Relaxed structures from a DFT study of an adlayer of iPr-amd on Co(0001)

They can include metastable forms and reference structures, such as a clean host or a free molecule. Learned potentials proposed many of the starting structures, and made any amorphous part.

A slab (C24Co100H51N6, net moment 163.6 μB), relaxed in rev-vdW-DF2 with the first 50 atoms held:
181
Lattice="12.3913 0 0 -6.1956 10.7311 0 0 0 25" pbc="T T F"
Co 0 1.431 6
Co 2.478 1.431 6
Co 4.956 1.431 6
Co 7.435 1.431 6
Co 9.913 1.431 6
Co -1.239 3.577 6
Co 1.239 3.577 6
Co 3.717 3.577 6
Co 6.196 3.577 6
Co 8.674 3.577 6
Co -2.478 5.723 6
Co 0 5.723 6
Co 2.478 5.723 6
Co 4.957 5.723 6
Co 7.435 5.723 6
Co -3.717 7.87 6
Co -1.239 7.87 6
Co 1.239 7.87 6
Co 3.717 7.87 6
Co 6.196 7.87 6
Co -4.957 10.016 6
Co -2.478 10.016 6
Co 0 10.016 6
Co 2.478 10.016 6
Co 4.957 10.016 6
Co 1.239 0.715 8.001
Co 3.717 0.715 8.001
Co 6.196 0.715 8.001
Co 8.674 0.715 8.001
Co 11.152 0.715 8.001
Co 0 2.862 8.001
Co 2.478 2.862 8.001
Co 4.957 2.862 8.001
Co 7.435 2.862 8.001
Co 9.913 2.862 8.001
Co -1.239 5.008 8.001
Co 1.239 5.008 8.001
Co 3.717 5.008 8.001
Co 6.196 5.008 8.001
Co 8.674 5.008 8.001
Co -2.478 7.154 8.001
Co 0 7.154 8.001
Co 2.478 7.154 8.001
Co 4.957 7.154 8.001
Co 7.435 7.154 8.001
Co -3.717 9.3 8.001
Co -1.239 9.3 8.001
Co 1.239 9.3 8.001
Co 3.717 9.3 8.001
Co 6.196 9.3 8.001
Co 4.986 1.409 10.037
Co 7.433 1.415 10.027
Co 9.913 1.427 10.002
Co -1.222 3.578 10.019
Co 3.701 3.553 10.018
Co 6.196 3.575 9.99
Co 8.675 3.593 9.983
Co -2.482 5.744 10
Co 0.013 5.704 10.032
Co 2.455 5.713 10.025
Co 4.943 5.728 10.005
Co 7.419 5.758 10.031
Co -3.748 7.88 10.029
Co -1.241 7.894 10.027
Co 1.241 7.89 10.033
Co -2.463 9.992 10.04
Co 0.024 1.445 10.054
Co 2.473 1.409 10.059
Co 1.258 3.574 10.102
Co 3.726 7.876 10.052
Co 6.186 7.896 10.108
Co -4.987 10.029 10.084
Co 0.014 10.033 10.111
Co 2.49 9.983 10.07
Co 4.955 10.002 10.098
Co 3.785 0.664 11.933
Co 8.706 0.697 11.93
Co 11.147 0.784 11.934
Co 4.98 2.862 11.914
Co 7.47 2.9 11.899
Co 9.885 2.871 11.896
Co 6.18 4.944 11.903
Co -1.322 5.048 11.918
Co 3.685 4.976 11.911
Co 8.644 5.038 11.91
Co -0.014 7.118 11.897
Co 2.475 7.117 11.935
Co -2.529 7.198 11.93
Co -3.727 9.307 11.949
Co -0.052 2.934 12.033
Co 4.928 7.031 12.008
Co 1.224 0.791 12.099
Co 6.29 0.806 12.124
Co 2.589 2.795 12.104
Co 1.194 5.007 12.114
Co 7.389 7.155 12.078
Co 3.752 9.224 12.118
Co -1.174 9.29 12.088
Co 1.244 9.256 12.079
Co 6.194 9.416 12.243
N 6.105 7.098 13.605
N 0.687 3.91 13.714
N 1.83 1.802 13.767
H -0.166 7.216 13.781
N 4.865 9.144 13.833
H -2.182 10.628 13.812
C 1.898 3.186 13.921
H -2.155 4.047 13.9
N 0.19 9.249 13.896
H 10.958 1.316 14.045
H 5.938 5.083 14.024
N 6.65 0.803 14.113
H -1.319 5.609 14.12
C 6.022 8.424 14.089
H 9.003 2.07 14.173
H 6.667 2.844 14.183
H 3.062 4.885 14.443
H 8.312 5.664 14.375
H 3.292 10.274 14.496
H 4.419 1.451 14.597
H 3.96 3.368 14.575
C -1.517 4.628 14.592
C 6.189 5.995 14.618
C 0.106 7.941 14.59
H -4.372 10.675 14.555
C 3.813 0.553 14.696
H 1.641 6.419 14.731
H 2.269 8.064 14.708
C 0.445 10.342 14.681
C 2.352 0.871 14.804
C 2.985 3.837 14.761
H -0.081 0.581 14.892
C 11.228 0.687 14.921
C 6.963 2.038 14.887
C -0.23 3.9 14.902
H -4.411 8.573 14.944
C 4.319 10.084 14.863
H -2.022 7.947 14.958
C 8.458 2.183 15.126
H -0.474 2.841 15.065
C 1.463 7.434 15.112
C 7.581 5.742 15.197
C 6.939 8.751 15.249
H 4.17 6.458 15.267
H 8.692 3.173 15.536
H -2.113 4.817 15.497
C -1.093 7.838 15.544
H -5.557 9.778 15.588
H -2.044 10.701 15.566
H 7.574 4.794 15.75
C 5.116 6.113 15.704
H 10.945 1.238 15.831
H 8.832 1.437 15.838
H 2.8 3.834 15.845
H 7.924 6.52 15.89
H -1.112 6.857 16.034
H 6.729 8.113 16.117
C 6.224 2.333 16.217
H 4.943 5.133 16.17
H 0.675 5.432 16.219
H 1.545 7.404 16.211
H 3.767 8.461 16.235
C 0.693 10.207 16.17
C 2.002 1.244 16.252
H 5.194 1.969 16.255
H 6.186 3.424 16.344
C 0.318 4.4 16.254
H -1.097 8.599 16.333
C 4.183 9.473 16.266
H 0.986 1.642 16.358
H 7.686 0.151 16.485
H 5.402 6.804 16.509
H 0.981 9.201 16.466
H 2.709 1.969 16.676
H 1.118 3.771 16.652
H -0.205 10.483 16.74
H 5.13 9.447 16.818
H 3.495 10.102 16.849
H 2.072 0.332 16.867
H -0.509 4.352 16.981
H 6.758 1.936 17.091

A slab (C32Co100H68N8, net moment 164.9 μB), relaxed in rev-vdW-DF2 with the first 50 atoms held:
208
Lattice="12.3913 0 0 -6.1956 10.7311 0 0 0 25" pbc="T T F"
Co 0 1.431 6
Co 2.478 1.431 6
Co 4.956 1.431 6
Co 7.435 1.431 6
Co 9.913 1.431 6
Co -1.239 3.577 6
Co 1.239 3.577 6
Co 3.717 3.577 6
Co 6.196 3.577 6
Co 8.674 3.577 6
Co -2.478 5.723 6
Co 0 5.723 6
Co 2.478 5.723 6
Co 4.957 5.723 6
Co 7.435 5.723 6
Co -3.717 7.87 6
Co -1.239 7.87 6
Co 1.239 7.87 6
Co 3.717 7.87 6
Co 6.196 7.87 6
Co -4.957 10.016 6
Co -2.478 10.016 6
Co 0 10.016 6
Co 2.478 10.016 6
Co 4.957 10.016 6
Co 1.239 0.715 8.001
Co 3.717 0.715 8.001
Co 6.196 0.715 8.001
Co 8.674 0.715 8.001
Co 11.152 0.715 8.001
Co 0 2.862 8.001
Co 2.478 2.862 8.001
Co 4.957 2.862 8.001
Co 7.435 2.862 8.001
Co 9.913 2.862 8.001
Co -1.239 5.008 8.001
Co 1.239 5.008 8.001
Co 3.717 5.008 8.001
Co 6.196 5.008 8.001
Co 8.674 5.008 8.001
Co -2.478 7.154 8.001
Co 0 7.154 8.001
Co 2.478 7.154 8.001
Co 4.957 7.154 8.001
Co 7.435 7.154 8.001
Co -3.717 9.3 8.001
Co -1.239 9.3 8.001
Co 1.239 9.3 8.001
Co 3.717 9.3 8.001
Co 6.196 9.3 8.001
Co 2.48 1.421 9.993
Co 4.964 1.429 10.031
Co 7.424 1.443 10.036
Co 9.904 1.427 10.007
Co -0.002 1.458 10.029
Co -1.224 3.574 10.033
Co 8.658 3.574 10.032
Co -2.459 5.728 10.004
Co 0.038 5.735 10.049
Co 4.942 5.704 10.03
Co 7.431 5.715 10
Co -3.71 7.874 10.016
Co 3.718 7.876 10.023
Co 6.193 7.87 9.998
Co -4.949 10.011 10.014
Co 4.949 10.02 10.008
Co 1.217 3.604 10.066
Co 3.73 3.582 10.053
Co 6.188 3.562 10.075
Co 2.484 5.699 10.086
Co -1.227 7.897 10.057
Co 1.259 7.899 10.069
Co -2.449 9.986 10.071
Co 2.442 10.003 10.073
Co 0.001 9.973 10.151
Co 1.219 0.701 11.908
Co 3.698 0.684 11.92
Co 11.143 0.712 11.916
Co 8.65 0.754 11.932
Co 2.431 2.836 11.892
Co 9.902 2.87 11.925
Co -1.239 5.037 11.929
Co 8.721 5.056 11.917
Co 4.971 7.146 11.909
Co -2.458 7.158 11.935
Co 7.427 7.156 11.897
Co 6.175 9.302 11.919
Co 6.199 0.703 11.96
Co 6.234 5.036 11.963
Co 0.011 7.216 11.957
Co 2.507 7.157 11.956
Co -3.75 9.276 11.99
Co 3.718 9.314 11.968
Co 4.898 2.777 12.09
Co -0.012 2.85 12.09
Co 7.454 2.949 12.078
Co 3.778 4.939 12.088
Co 1.251 5.05 12.153
Co -1.27 9.303 12.373
Co 1.247 9.355 12.409
N 6.722 4.109 13.61
H -3.781 8.234 13.679
N 4.38 3.594 13.838
C 5.697 3.18 13.936
H 2.856 7.192 13.872
H 3.832 8.866 13.945
H 2.1 1.595 13.99
N -0.339 3.135 13.968
H 6.481 6.881 13.995
H 3.575 10.645 14.044
H 11.341 1.226 14.075
N 0.905 5.085 14.093
H -3.914 10.031 14.066
H 9.412 3.109 14.183
H 8.308 5.243 14.345
H 3.713 0.977 14.445
H 3.427 5.573 14.382
N -1.245 9.197 14.402
N 1.109 9.41 14.435
H 5.549 1.064 14.478
H 7.176 1.747 14.478
C -0.145 4.352 14.51
C -3.748 9.02 14.483
H 2.501 3.742 14.645
C 3.589 9.711 14.628
C 2.917 1.677 14.732
C 6.132 1.959 14.733
C -1.1 2.122 14.729
C 7.296 4.969 14.713
C 2.841 6.444 14.695
C 3.386 3.122 14.849
H -2.137 4.938 14.92
C 6.5 6.257 14.912
H 9.223 1.542 14.973
C 9.827 2.452 14.971
H 0.805 6.992 14.979
C 1.415 6.08 15.069
H -4.594 8.784 15.145
C -0.067 9.134 15.051
H 5.456 6.016 15.159
C -2.452 8.919 15.257
H 4.433 9.761 15.336
C -1.167 4.974 15.436
C 2.281 9.49 15.361
H 3.373 6.925 15.529
H -0.95 6.031 15.608
H -2.396 7.866 15.596
H 2.516 1.341 15.696
H 6.946 6.831 15.743
H 0.58 1.295 15.847
H 6.073 2.101 15.821
H 9.69 2.945 15.94
H 2.388 8.51 15.851
C -0.406 1.732 16.037
H 7.836 3.33 16.107
C 7.422 4.339 16.107
H 7.608 0.575 16.274
C 3.833 3.432 16.286
H -1.289 4.481 16.406
H 4.202 4.462 16.383
C 1.381 5.585 16.539
C -0.06 8.67 16.501
C -2.596 9.808 16.526
C 2.145 10.526 16.511
H -1.905 10.662 16.512
H 11.38 0.979 16.563
H 6.442 4.309 16.606
H 1.355 4.489 16.586
H -3.618 10.201 16.586
H 9.303 0.285 16.705
H -0.29 2.591 16.716
H 4.605 2.748 16.655
H 8.07 4.992 16.715
H -0.852 7.934 16.683
H 5.968 8.79 16.718
H 0.89 8.205 16.773
H 2.97 3.317 16.956
H 2.276 5.919 17.084
H 0.51 5.954 17.091
H -0.23 9.494 17.201
H -2.443 9.222 17.439
H 4.987 6.65 17.526
H 1.838 10.055 17.452
N 7.437 7.784 17.696
C 6.159 8.47 17.766
H 4.011 8.104 17.885
C 4.951 7.575 18.12
H -5.399 10.427 18.244
H -1.022 4.934 18.39
H 5.221 10.324 18.434
N -3.156 6.651 18.501
C 6.168 9.78 18.58
C 8.054 7.238 18.742
H 9.872 4.07 18.832
C -1.754 4.773 19.195
H -0.645 7.32 19.166
H 4.915 7.292 19.181
C -2.393 6.104 19.606
H 6.291 9.616 19.659
H -1.23 4.311 20.046
C -1.303 7.108 20.023
C 7.482 7.242 20.162
H 6.529 7.765 20.232
H -1.749 8.059 20.35
H -3.008 5.896 20.503
H 7.322 6.212 20.515
H -0.689 6.709 20.846
H -4.212 7.721 20.867

A slab (C32Co100H68N8, net moment 165.2 μB), relaxed in rev-vdW-DF2 with the first 50 atoms held:
208
Lattice="12.3913 0 0 -6.1956 10.7311 0 0 0 25" pbc="T T F"
Co 0 1.431 6
Co 2.478 1.431 6
Co 4.956 1.431 6
Co 7.435 1.431 6
Co 9.913 1.431 6
Co -1.239 3.577 6
Co 1.239 3.577 6
Co 3.717 3.577 6
Co 6.196 3.577 6
Co 8.674 3.577 6
Co -2.478 5.723 6
Co 0 5.723 6
Co 2.478 5.723 6
Co 4.957 5.723 6
Co 7.435 5.723 6
Co -3.717 7.87 6
Co -1.239 7.87 6
Co 1.239 7.87 6
Co 3.717 7.87 6
Co 6.196 7.87 6
Co -4.957 10.016 6
Co -2.478 10.016 6
Co 0 10.016 6
Co 2.478 10.016 6
Co 4.957 10.016 6
Co 1.239 0.715 8.001
Co 3.717 0.715 8.001
Co 6.196 0.715 8.001
Co 8.674 0.715 8.001
Co 11.152 0.715 8.001
Co 0 2.862 8.001
Co 2.478 2.862 8.001
Co 4.957 2.862 8.001
Co 7.435 2.862 8.001
Co 9.913 2.862 8.001
Co -1.239 5.008 8.001
Co 1.239 5.008 8.001
Co 3.717 5.008 8.001
Co 6.196 5.008 8.001
Co 8.674 5.008 8.001
Co -2.478 7.154 8.001
Co 0 7.154 8.001
Co 2.478 7.154 8.001
Co 4.957 7.154 8.001
Co 7.435 7.154 8.001
Co -3.717 9.3 8.001
Co -1.239 9.3 8.001
Co 1.239 9.3 8.001
Co 3.717 9.3 8.001
Co 6.196 9.3 8.001
Co 2.491 1.445 9.994
Co 9.901 1.435 9.993
Co -0.003 1.468 10.028
Co 7.422 1.45 10.006
Co -1.22 3.562 10.043
Co 0.026 5.725 10.037
Co 2.449 5.698 10.05
Co 4.956 5.718 10.01
Co -3.727 7.837 10.015
Co 1.226 7.903 10.049
Co 3.707 7.876 9.993
Co 6.226 7.855 10.017
Co -4.955 10.023 9.966
Co -2.429 10.012 10.031
Co 2.439 10.002 10.047
Co 4.949 10.012 9.987
Co 4.954 1.467 10.069
Co 1.209 3.595 10.102
Co 3.737 3.575 10.069
Co 6.157 3.575 10.092
Co 8.674 3.611 10.057
Co -2.487 5.707 10.055
Co 7.464 5.702 10.095
Co -1.246 7.896 10.053
Co 0.004 9.998 10.122
Co -3.714 9.244 11.842
Co 1.231 0.733 11.86
Co 3.71 0.728 11.94
Co 8.663 0.742 11.893
Co 11.136 0.72 11.891
Co 6.209 0.754 11.95
Co 2.488 2.865 11.939
Co 7.453 2.905 11.947
Co 9.922 2.856 11.946
Co -1.198 4.977 11.92
Co 0 7.153 11.94
Co 2.449 7.158 11.909
Co 4.932 7.181 11.865
Co 3.71 9.314 11.923
Co 6.217 9.337 11.879
Co 3.724 5.032 11.96
Co 6.202 5.035 11.988
Co -2.471 7.156 11.951
Co 7.394 7.119 12.063
Co -0.005 2.802 12.237
Co 1.23 4.977 12.243
Co -1.227 9.312 12.217
Co 8.789 5.028 12.291
Co 1.242 9.29 12.271
Co 4.926 2.89 12.405
H -3.516 10.568 13.204
H 3.764 8.789 13.634
H 7.236 3.25 13.725
H 3.566 4.727 13.818
H 6.021 9.78 13.814
H 6.45 0.731 13.932
H -0.796 6.332 13.899
H 5.205 7.666 13.926
H 3.368 10.575 13.885
N 7.018 6.771 14.022
H -4.758 9.071 14.036
H 3.859 0.959 14.08
H 3.883 6.498 14.056
C 3.111 0.159 14.21
H 11.725 0.866 14.169
N 0.054 2.759 14.223
H 9.766 2.379 14.261
N 1.178 4.778 14.262
N 8.977 5.593 14.282
N 1.157 9.244 14.341
N -1.146 9.476 14.25
H 2.761 2.838 14.439
N 5.296 2.88 14.398
C 3.548 9.607 14.377
H 8.113 1.067 14.489
C 3.48 5.592 14.517
H 1.666 6.747 14.488
C 6.637 9.132 14.481
C 6.737 2.75 14.612
C 6.069 7.722 14.613
H 2.229 0.563 14.71
C 7.062 1.288 14.667
H -1.828 4.37 14.723
H -3.057 8.807 14.708
C 8.09 6.456 14.764
C -0.68 1.674 14.926
C 0.543 3.803 14.911
C 2.015 5.798 14.938
C -1.227 6.404 14.917
C -0.037 9.219 14.949
C -2.45 9.704 14.914
H -1.721 7.371 14.975
H 4.446 9.697 14.988
C -2.238 5.297 15.139
C 10.255 2.006 15.18
C 2.369 9.158 15.201
H 4.147 5.304 15.339
H 2.541 8.097 15.418
H 6.718 9.666 15.43
H 9.728 1.113 15.517
C 4.588 2.65 15.549
C 3.119 2.824 15.477
H 8.365 3.776 15.457
H 6.742 0.911 15.647
H -0.4 6.375 15.628
C 7.36 3.516 15.773
H 2.61 2.029 16.029
H 10.123 2.743 15.973
H 2.849 3.759 15.958
H 6.809 4.448 15.969
C 5.506 7.427 16.024
H 4.439 7.671 16.044
C -4.125 7.148 16.107
H -4.509 8.165 16.066
H 0.976 0.917 16.199
C -0.112 1.048 16.221
H 11.817 0.06 16.345
H 5.605 6.367 16.293
C 0.319 3.846 16.407
H -3.079 7.223 16.39
C -0.096 8.857 16.419
C -2.581 10.064 16.411
C 2.053 6.018 16.475
H -0.99 8.28 16.642
C 2.473 9.878 16.587
H -3.613 10.411 16.572
H 8.081 0.067 16.663
H 4.284 0.167 16.656
N 5.17 2.304 16.676
H 7.394 2.925 16.694
H -0.577 3.296 16.652
C -2.49 5.069 16.672
H 2.822 6.776 16.675
H 0.75 8.221 16.668
H 0.156 4.856 16.763
H 5.98 8.028 16.811
H 3.524 10.149 16.762
H 1.123 6.392 16.913
H 7.737 6.632 16.916
H 1.139 3.4 16.982
H -2.106 4.106 17.01
H 2.36 5.135 17.043
H 8.852 5.066 16.956
H -0.363 1.594 17.136
H -2.431 9.249 17.122
H -0.073 9.733 17.08
H -1.977 5.83 17.28
H 2.189 9.23 17.424
H 4.281 4.605 17.741
H 3.392 2.214 17.89
C 4.485 2.431 17.946
C 4.65 3.87 18.47
H 5.719 4.079 18.64
H 4.955 0.414 18.664
C 5.101 1.461 18.961
H 6.184 1.646 19.036
H 4.11 4.018 19.419
H 4.654 1.597 19.958

A slab (C32Co100H68N8, net moment 164.9 μB), relaxed in rev-vdW-DF2 with the first 50 atoms held:
208
Lattice="12.3913 0 0 -6.1956 10.7311 0 0 0 25" pbc="T T F"
Co 0 1.431 6
Co 2.478 1.431 6
Co 4.956 1.431 6
Co 7.435 1.431 6
Co 9.913 1.431 6
Co -1.239 3.577 6
Co 1.239 3.577 6
Co 3.717 3.577 6
Co 6.196 3.577 6
Co 8.674 3.577 6
Co -2.478 5.723 6
Co 0 5.723 6
Co 2.478 5.723 6
Co 4.957 5.723 6
Co 7.435 5.723 6
Co -3.717 7.87 6
Co -1.239 7.87 6
Co 1.239 7.87 6
Co 3.717 7.87 6
Co 6.196 7.87 6
Co -4.957 10.016 6
Co -2.478 10.016 6
Co 0 10.016 6
Co 2.478 10.016 6
Co 4.957 10.016 6
Co 1.239 0.715 8.001
Co 3.717 0.715 8.001
Co 6.196 0.715 8.001
Co 8.674 0.715 8.001
Co 11.152 0.715 8.001
Co 0 2.862 8.001
Co 2.478 2.862 8.001
Co 4.957 2.862 8.001
Co 7.435 2.862 8.001
Co 9.913 2.862 8.001
Co -1.239 5.008 8.001
Co 1.239 5.008 8.001
Co 3.717 5.008 8.001
Co 6.196 5.008 8.001
Co 8.674 5.008 8.001
Co -2.478 7.154 8.001
Co 0 7.154 8.001
Co 2.478 7.154 8.001
Co 4.957 7.154 8.001
Co 7.435 7.154 8.001
Co -3.717 9.3 8.001
Co -1.239 9.3 8.001
Co 1.239 9.3 8.001
Co 3.717 9.3 8.001
Co 6.196 9.3 8.001
Co 2.495 1.425 10.037
Co 7.42 1.432 10.023
Co 9.908 1.44 10.001
Co -1.209 3.564 10.038
Co 3.74 3.559 10.037
Co 8.682 3.614 10.038
Co 0.019 5.72 10.025
Co 2.456 5.7 10.033
Co 4.961 5.722 10.01
Co -1.266 7.863 10.048
Co 1.226 7.875 10.013
Co 3.714 7.868 10.003
Co 6.213 7.859 10.04
Co -4.963 10.018 10.011
Co -2.485 10.024 10.035
Co -0.007 10.039 10.045
Co 2.474 10.01 10.008
Co 4.955 10.02 10.008
Co 4.948 1.428 10.122
Co 0.001 1.46 10.053
Co 1.223 3.577 10.098
Co 6.187 3.567 10.055
Co -2.483 5.734 10.066
Co 7.454 5.737 10.078
Co -3.728 7.851 10.086
Co 1.224 0.7 11.936
Co 8.683 0.69 11.904
Co 11.124 0.718 11.933
Co 7.519 2.885 11.934
Co 9.943 2.864 11.929
Co -1.199 4.981 11.908
Co 3.751 4.988 11.915
Co 6.194 5.017 11.948
Co 0 7.164 11.941
Co 2.474 7.168 11.919
Co 4.913 7.16 11.922
Co -1.242 9.277 11.946
Co 1.25 9.295 11.945
Co 3.702 9.296 11.932
Co 6.173 9.329 11.931
Co 2.524 2.849 11.953
Co -3.734 9.298 11.953
Co 3.654 0.688 12.125
Co 6.238 0.704 12.123
Co 5.046 2.86 12.137
Co 1.255 5.004 12.097
Co 8.701 5.058 12.111
Co -2.512 7.145 12.099
Co 7.325 7.185 12.127
Co 0.049 2.827 12.228
H 2.99 6.17 13.608
N 6.088 1.851 13.726
H 10.661 0.568 13.886
N 4.052 0.707 13.902
H 7.992 2.757 13.928
H -1.355 4.999 13.862
N -3.093 6.137 13.904
C 5.45 0.644 14.011
N 1.433 4.905 14.025
H 6.153 9.552 13.989
N 7.211 7.103 14.123
N 0.313 2.888 14.24
H 5.179 7.191 14.221
H 10.231 2.248 14.339
H -0.315 6.971 14.263
H 6.255 4.423 14.4
H 0.452 0.861 14.492
H -0.728 9.309 14.458
H 0.883 10.029 14.54
C 7.137 2.458 14.597
C -1.918 5.586 14.63
C 2.515 5.773 14.554
C 10.782 1.357 14.666
H 3.639 3.947 14.735
C 8.322 6.694 14.699
H 1.457 7.673 14.741
H -3.62 9.359 14.714
H 2.297 1.142 14.831
C 0.949 3.92 14.807
C -0.173 10.2 14.788
H 4.59 5.407 14.927
C 6.008 7.55 14.875
C 5.871 9.059 14.942
C -0.14 1.666 14.968
C 3.237 0.653 15.125
C -0.959 6.673 15.107
C 6.585 3.739 15.198
C 3.634 4.953 15.18
H 4.829 9.331 15.167
H 8.209 0.696 15.33
C 2.182 7.069 15.299
H 9.244 3.967 15.356
H -1.468 7.581 15.445
H 3.101 7.67 15.35
H 10.279 0.945 15.55
C -3.27 9.961 15.569
C 7.71 1.593 15.707
C -2.266 4.527 15.682
H 6.521 9.473 15.722
H -1.442 3.815 15.755
H 7.363 4.241 15.788
H 5.743 3.52 15.867
H -0.319 6.317 15.923
H -0.266 10.267 15.886
H 4.109 2.453 16
H -2.398 9.486 16.038
H 8.459 2.189 16.247
C -3.867 6.886 16.187
C 3.847 1.433 16.295
C 1.124 4.082 16.308
H 3.577 4.872 16.276
H 1.815 6.937 16.328
C 5.718 7.011 16.294
H -4.057 9.993 16.337
H 6.948 1.292 16.439
H 5.961 5.952 16.427
C 0.051 1.473 16.488
H 1.404 5.107 16.546
H -2.819 6.946 16.471
H 4.643 7.127 16.477
H -4.329 7.822 16.496
H -0.244 0.437 16.704
H 4.723 0.929 16.724
H 1.905 3.425 16.706
H -2.448 4.926 16.688
H 1.08 1.597 16.833
H 0.199 3.874 16.848
H 8.07 6.076 16.772
H 2.835 10.059 16.955
H 3.115 1.486 17.114
H -0.614 2.108 17.09
H 6.224 7.59 17.075
H 2.775 8.498 17.8
C 3.002 9.566 17.925
H 4.065 9.667 18.198
H 8.559 1.513 18.375
H -4.047 9.132 18.363
N 0.719 10.097 18.556
N -1.505 9.822 18.968
C 2.097 10.175 18.999
H -3.198 7.747 19.094
H 2.566 0.745 19.195
C 8.695 0.905 19.281
C -3.652 8.726 19.306
C -0.266 9.96 19.449
H 9.751 0.966 19.591
H 2.277 9.596 19.929
C -2.614 9.686 19.892
H -4.492 8.58 20.004
C 2.939 0.332 20.144
H 8.073 1.343 20.075
H 3.666 1.044 20.559
H 2.092 0.247 20.844
H -2.311 9.274 20.876
C -0.009 9.949 20.958
H 1.003 10.27 21.22
H -0.157 8.94 21.374
H -0.71 10.617 21.477
